Relaxed crystal structures

ThAlCN (Cmcm), relaxed in r2SCAN+rVV10:
{"group": "Cmcm", "cell": {"a": 3.465, "b": 11.336, "c": 5.599}, "sites": [["Th", "4c", 0, 0.3688, 0.25], ["Al", "4c", 0, 0.1072, 0.25], ["N", "4a", 0, 0, 0], ["C", "4c", 0, 0.7052, 0.25]]}

ScAlCS (P63mc), relaxed in r2SCAN+rVV10:
{"group": "P6_3mc", "cell": {"a": 3.383, "c": 11.974}, "sites": [["Al", "2a", 0, 0, 0], ["C", "2b", "2/3", "1/3", 0.0666], ["Sc", "2b", "1/3", "2/3", 0.1781], ["S", "2a", 0, 0, 0.312]]}

ScAlCO (R-3m), relaxed in r2SCANh:
{"group": "R-3m", "cell": {"a": 3.264, "c": 30.026}, "sites": [["Sc", "3a", 0, 0, 0], ["Sc", "3b", 0, 0, 0.5], ["Al", "6c", 0, 0, 0.2391], ["O", "6c", 0, 0, 0.3002], ["C", "6c", 0, 0, 0.1181]]}

ScAlCO (P63mc), relaxed in r2SCANh:
{"group": "P6_3mc", "cell": {"a": 3.24, "c": 10.155}, "sites": [["Al", "2a", 0, 0, 0], ["C", "2b", "2/3", "1/3", 0.0787], ["Sc", "2b", "1/3", "2/3", 0.2168], ["O", "2a", 0, 0, 0.3235]]}
